Relaxed structures: Im-3m Na(100) on Pm-3m TmIn3(100)

5 cells of Na(100) on 4 of TmIn3(100), with [012] along [010]; the film is strained by −2.6% and −2.6% in the plane and +4.2% along its normal. The learned potential PET-MAD placed the film on the substrate, for up to three pairs of terminations. DFT then relaxed up to 6 Å on each side of the interface, with the rest of the substrate held and the rest of the film rigid, and the same atoms of each slab alone.

The strained slab of Im-3m Na(100) alone (Na30), relaxed in r2SCAN+rVV10:
30
Lattice="9.1086 0 0 0 9.1086 0 0 0 24" pbc="T T F"
Na 3.245 0.173 6.515
Na 6.888 1.994 6.515
Na 1.423 3.816 6.515
Na 5.066 5.638 6.515
Na 8.71 7.46 6.515
Na 0.509 1.086 8.77
Na 4.153 2.908 8.77
Na 7.796 4.729 8.77
Na 2.331 6.551 8.77
Na 5.974 8.373 8.77
Na 3.241 0.175 10.928
Na 6.884 1.996 10.928
Na 1.419 3.818 10.928
Na 5.062 5.64 10.928
Na 8.706 7.461 10.928
Na 0.51 1.087 13.073
Na 4.153 2.909 13.073
Na 7.796 4.731 13.073
Na 2.331 6.553 13.073
Na 5.975 8.374 13.073
Na 3.242 0.175 15.229
Na 6.885 1.997 15.229
Na 1.42 3.819 15.229
Na 5.064 5.64 15.229
Na 8.707 7.462 15.229
Na 0.513 1.085 17.485
Na 4.156 2.907 17.485
Na 7.799 4.728 17.485
Na 2.334 6.55 17.485
Na 5.978 8.372 17.485

The interface (In36Na30Tm12), relaxed in r2SCAN+rVV10:
78
Lattice="9.1086 0 0 0 9.1086 0 0 0 38.4" pbc="T T F"
In 0.006 2.274 6.604
In 4.56 2.274 6.604
In 2.28 4.551 6.603
In 6.834 4.551 6.603
In 0.006 6.828 6.604
In 4.56 6.828 6.604
In 2.28 9.106 6.603
In 6.834 9.106 6.603
In 2.277 2.278 8.952
In 6.832 2.278 8.952
In 2.277 6.832 8.952
In 6.832 6.832 8.952
Tm 0 4.553 9.092
Tm 4.555 4.553 9.092
Tm 0 9.107 9.092
Tm 4.555 9.107 9.092
In 2.277 0 11.357
In 6.831 0 11.357
In 0 2.277 11.357
In 4.554 2.277 11.357
In 2.277 4.554 11.357
In 6.831 4.554 11.357
In 0 6.831 11.357
In 4.554 6.831 11.357
In 2.278 2.276 13.613
In 6.832 2.276 13.618
Tm 0.01 4.565 13.625
Tm 4.544 4.563 13.625
In 2.278 6.83 13.622
In 6.832 6.831 13.613
Tm 0.012 9.098 13.625
Tm 4.546 9.096 13.625
In 0.034 2.282 15.855
In 4.523 2.27 15.855
In 2.27 4.571 15.934
In 6.826 4.586 15.856
In 0.019 6.838 15.934
In 4.538 6.822 15.934
In 2.286 9.09 15.934
In 6.839 9.075 15.855
Tm 4.602 0.008 18.029
Tm 9.1 0.044 18.031
In 6.834 2.279 17.977
Tm 4.564 4.505 18.03
Tm 9.064 4.543 18.03
In 2.279 2.273 18.232
In 6.833 6.829 18.234
In 2.278 6.827 18.642
Na 2.644 0.413 20.86
Na 6.805 2.175 20.9
Na 1.905 4.106 20.861
Na 4.974 6.464 20.854
Na 8.684 7.192 20.86
Na 0.296 1.301 23.148
Na 4.242 3.18 23.14
Na 7.749 4.815 23.103
Na 2.273 6.8 23.19
Na 5.884 8.755 23.176
Na 1.39 4.033 25.243
Na 8.613 7.65 25.25
Na 3.134 0.452 25.254
Na 5.032 5.915 25.255
Na 6.823 2.246 25.389
Na 0.444 1.326 27.334
Na 4.088 3.148 27.334
Na 7.731 4.97 27.334
Na 2.266 6.791 27.334
Na 5.909 8.613 27.334
Na 3.177 0.414 29.49
Na 6.82 2.236 29.49
Na 1.355 4.057 29.49
Na 4.998 5.879 29.49
Na 8.642 7.701 29.49
Na 0.447 1.323 31.746
Na 4.091 3.145 31.746
Na 7.734 4.967 31.746
Na 2.269 6.789 31.746
Na 5.912 8.61 31.746
